Relaxed surfaces of NaSc2PS2 (R-3m)

Miller indices refer to the conventional cell with roughly a = 3.7 Å, c = 29.4 Å. A slab's termination, or an adsorbate's site, needn't be the most stable one. Unless it was free, the lattice is the bulk crystal's, which may come from another functional.

A (01-18) slab (5 Na, 5 P, 10 S and 10 Sc atoms), relaxed in r2SCAN+rVV10:
30
Lattice="3.7282 0 0 0 13.0619 0 0 0 25.3315" pbc="T T F"
S 0 5.217 7.466
Na 0 2.214 7.838
Sc 1.864 6.955 7.758
P 0 8.832 7.776
S 0 12.452 8.079
Sc 1.864 10.704 8.159
S 1.864 3.002 9.837
Sc 0 4.8 9.99
Na 1.864 0.142 10.186
P 1.864 6.68 10.291
Sc 0 8.569 10.467
S 1.864 10.357 10.645
S 0 0.876 12.29
Sc 1.864 2.663 12.414
P 0 4.549 12.666
Na 0 11.08 12.666
Sc 1.864 6.434 12.918
S 0 8.222 13.042
S 1.864 11.802 14.686
Sc 0 0.528 14.865
P 1.864 2.417 15.041
Na 1.864 8.955 15.146
Sc 0 4.298 15.342
S 1.864 6.096 15.495
Sc 1.864 11.455 17.172
S 0 9.708 17.253
Na 0 6.883 17.494
P 0 0.265 17.556
Sc 1.864 2.142 17.574
S 0 3.881 17.866

A (0001) slab (4 Na, 4 P, 8 S and 8 Sc atoms), relaxed in r2SCAN+rVV10:
24
Lattice="3.7282 0 0 0 6.4575 0 0 0 34.5449" pbc="T T F"
Na 0 6.426 7.781
S 0 2.123 9.354
S 1.864 5.389 9.364
Sc 1.864 3.201 10.718
Sc 0 0.013 10.865
P 0 4.286 12.34
P 1.864 1.084 12.376
Sc 0 2.155 13.931
Sc 1.864 5.366 13.913
S 1.864 3.227 15.366
S 0 6.449 15.357
Na 0 2.146 17.278
Na 1.864 5.388 17.267
S 1.864 1.085 19.188
S 0 4.307 19.179
Sc 0 2.167 20.632
Sc 1.864 5.378 20.614
P 1.864 3.248 22.205
P 0 6.45 22.169
Sc 1.864 1.063 23.68
Sc 0 4.333 23.826
S 0 2.145 25.181
S 1.864 5.411 25.19
Na 1.864 1.108 26.764

A (01-15) slab (10 Na, 10 P, 20 S and 20 Sc atoms), relaxed in r2SCAN+rVV10:
60
Lattice="7.4565 0 0 1.8641 11.1999 0 0 0 29.0583" pbc="T T F"
Na 5.59 1.494 7.712
S 3.729 10.063 8.355
S 7.456 10.112 8.404
P 7.463 6.557 8.84
Sc 1.883 8.47 8.821
Sc 5.573 8.468 8.823
P 3.722 6.544 8.851
S 3.753 2.985 9.242
S 7.432 2.984 9.241
Sc 1.862 4.755 9.209
Sc 5.594 4.8 9.25
Na 0.093 0.211 10.124
Na 3.637 0.21 10.125
S 1.868 8.676 11.327
S 5.588 8.673 11.328
Sc 3.724 6.897 11.532
Sc 7.46 6.902 11.525
P 1.863 4.997 11.744
P 5.594 5.01 11.769
Sc 3.735 3.099 11.867
Sc 7.449 3.099 11.868
S 1.864 1.341 12.1
S 5.593 1.336 12.095
Na 3.727 9.831 13.122
Na 7.458 9.844 13.099
S 3.726 7.1 14.112
S 7.459 7.103 14.107
Sc 1.863 5.329 14.377
Sc 5.593 5.332 14.38
P 3.728 3.443 14.529
P 7.456 3.443 14.529
Sc 1.863 1.554 14.678
Sc 5.593 1.558 14.682
S 5.595 10.986 14.946
S 1.862 10.984 14.951
Na 5.594 8.256 15.937
Na 1.863 8.243 15.959
S 5.593 5.545 16.958
S 1.864 5.55 16.963
Sc 3.721 3.787 17.191
Sc 7.464 3.787 17.19
P 1.863 1.876 17.29
P 5.594 1.89 17.314
Sc 5.596 11.19 17.527
Sc 9.317 11.185 17.533
S 3.732 9.413 17.731
S 7.453 9.411 17.731
Na 3.82 6.676 18.933
Na 7.364 6.675 18.934
Sc 1.862 2.087 19.808
Sc 5.595 2.131 19.849
S 3.704 3.902 19.816
S 7.481 3.902 19.817
P 3.735 0.343 20.208
P 7.45 0.329 20.218
Sc 3.747 9.618 20.235
Sc 7.438 9.616 20.237
S 1.865 7.974 20.654
S 5.591 8.023 20.703
Na 1.867 5.392 21.347

A (0 1 -1 11) slab (10 Na, 10 P, 20 S and 20 Sc atoms), relaxed in r2SCAN+rVV10:
60
Lattice="7.4565 0 0 1.8641 15.383 0 0 0 25.2082" pbc="T T F"
Na 7.456 9.873 7.389
S 3.728 12.477 7.556
S 7.457 12.494 7.597
Sc 1.884 14.098 8.167
Sc 5.573 14.098 8.167
P 1.864 0.564 8.482
P 5.592 0.552 8.481
Sc 3.731 2.308 9.156
Sc 7.453 2.308 9.156
S 1.864 4.052 9.333
S 5.593 4.055 9.33
S 1.821 9.773 9.548
S 5.635 9.773 9.548
Na 1.888 6.781 9.634
Na 5.568 6.784 9.633
Sc 3.728 11.49 9.875
Sc 7.457 11.577 10.05
P 1.882 13.361 10.608
P 5.575 13.361 10.608
Sc 3.728 15.212 11.087
Sc 7.456 15.205 11.077
Na 3.728 4.429 11.528
Na 7.457 4.431 11.523
S 3.731 1.56 11.553
S 7.453 1.56 11.553
S 3.728 7.326 11.641
S 7.456 7.315 11.636
Sc 1.857 9.088 12.045
Sc 5.6 9.088 12.045
P 3.728 10.882 12.566
P 7.457 10.892 12.642
Sc 1.872 12.686 13.163
Sc 5.585 12.686 13.163
S 7.457 14.449 13.568
S 3.728 14.459 13.572
Na 1.864 1.96 13.685
Na 5.593 1.962 13.68
S 1.867 4.831 13.656
S 5.589 4.831 13.656
Sc 3.728 6.569 14.132
Sc 7.456 6.562 14.122
P 1.847 8.414 14.6
P 5.61 8.414 14.6
Sc 3.728 10.198 15.158
Sc 7.456 10.284 15.333
Na 1.841 14.993 15.574
Na 5.616 14.991 15.575
S 1.907 12.001 15.66
S 5.549 12.001 15.66
S 3.728 2.336 15.879
S 7.457 2.34 15.875
Sc 1.867 4.084 16.053
Sc 5.589 4.083 16.053
P 3.728 5.839 16.727
P 7.456 5.827 16.726
Sc 1.844 7.676 17.041
Sc 5.612 7.676 17.041
S 3.728 9.28 17.611
S 7.457 9.297 17.652
Na 3.729 11.902 17.819
